Relaxed point defects in GaCl (Cmcm)

Each is one defect in a periodic cell, named by the atoms that it adds and removes. Nearby atoms may have rearranged, and its site needn't be the most stable one. Unless it was free, the lattice is the bulk crystal's, which may come from another functional.

One interstitial H atom (Cl24Ga24H, charge +1), relaxed in r2SCAN+rVV10:
49
Lattice="0 -10.9945 0 -6.3052 -5.4972 8.1871 -6.3052 -5.4972 -8.1871" pbc="T T T"
H -6.613 -16.015 -7.167
Ga -5.621 -14.846 -7.169
Cl -6.434 -12.757 -7.165
Cl -4.293 -3.848 -5.358
Cl -6.383 -9.343 -5.089
Cl -8.438 -14.71 -5.016
Ga -6.706 -6.669 -5.039
Ga -4.527 -11.775 -4.842
Cl -6.248 -12.696 -3.06
Ga -8.027 -9.972 -3.064
Cl -4.258 -7.281 -3.135
Cl -8.526 -18.335 -2.921
Ga -6.102 -15.403 -2.913
Ga -3.846 -9.794 -2.927
Ga -10.835 -17.27 -1.29
Cl -2.141 -9.215 -1.13
Cl -8.348 -14.728 -1.044
Ga -8.808 -12.106 -0.984
Ga -4.506 -12.13 -0.993
Cl -6.224 -9.278 -1.041
Ga -6.714 -6.651 -0.958
Ga -2.549 -6.544 -1.032
Cl -4.24 -3.789 -1.027
Cl -10.595 -9.342 -0.786
Cl -8.355 -18.277 1.022
Ga -10.089 -15.401 1.02
Ga -5.969 -15.414 1.027
Cl -10.586 -12.775 1.02
Cl -2.143 -12.828 1.021
Cl -6.254 -12.735 1.022
Ga -7.902 -10.007 1.014
Ga -3.811 -9.9 1.021
Cl -4.215 -7.26 1.024
Ga -1.854 -4.366 1.022
Ga -8.813 -12.109 3.021
Ga -4.507 -12.122 3.048
Ga -6.715 -6.658 3.015
Cl -8.347 -14.728 3.089
Cl -6.225 -9.282 3.086
Ga -2.542 -6.541 3.066
Cl -4.24 -3.787 3.075
Cl -8.531 -18.337 4.959
Ga -6.103 -15.401 4.957
Ga -3.833 -9.793 4.97
Cl -6.244 -12.695 5.108
Ga -8.029 -9.98 5.096
Cl -4.254 -7.28 5.174
Cl -6.383 -9.35 7.128
Ga -6.702 -6.676 7.084

One interstitial H atom (Cl24Ga24H, charge -1), relaxed in r2SCAN+rVV10:
49
Lattice="0 -10.9945 0 -6.3052 -5.4972 8.1871 -6.3052 -5.4972 -8.1871" pbc="T T T"
Cl -6.191 -12.668 -7.113
Ga -5.945 -15.4 -7.05
Cl -8.429 -14.66 -5.176
Cl -6.411 -9.334 -5.189
Ga -4.513 -11.906 -5.073
Ga -6.673 -6.653 -5.023
Cl -4.21 -3.76 -4.942
Cl -8.455 -18.294 -3.074
Ga -10.218 -15.381 -3.076
Ga -6.061 -15.245 -3.069
Cl -6.322 -12.59 -3.07
Ga -8.01 -10.021 -3.07
Ga -3.518 -9.533 -3.07
H -2.436 -7.968 -3.071
Cl -4.887 -7.12 -3.058
Ga -2.173 -6.877 -1.45
Cl -4.207 -3.758 -1.194
Ga -4.521 -11.906 -1.059
Ga -6.677 -6.648 -1.122
Cl -8.436 -14.661 -0.966
Cl -10.511 -9.288 -0.995
Ga -10.683 -17.637 -0.874
Ga -8.825 -12.069 -0.931
Cl -6.418 -9.334 -0.939
Cl -1.93 -9.367 -0.71
Ga -5.934 -15.395 0.904
Cl -2.188 -12.82 0.87
Ga -1.79 -4.518 0.869
Ga -10.218 -15.3 0.957
Cl -6.192 -12.663 0.969
Cl -4.254 -7.281 0.986
Cl -10.563 -12.779 1.058
Ga -3.912 -9.812 1.088
Cl -8.507 -18.323 1.177
Ga -8.101 -10.027 1.167
Cl -8.227 -14.867 2.748
Ga -4.379 -12.138 2.935
Ga -6.634 -6.657 2.959
Ga -2.515 -6.572 2.972
Cl -4.2 -3.79 3.039
Cl -6.306 -9.302 3.113
Ga -8.472 -12.38 3.503
Cl -8.356 -18.158 5.115
Ga -5.839 -15.464 5.114
Cl -6.099 -12.714 5.105
Ga -8.305 -9.744 5.112
Cl -4.22 -7.231 5.114
Cl -6.303 -9.3 7.116
Ga -6.626 -6.654 7.268
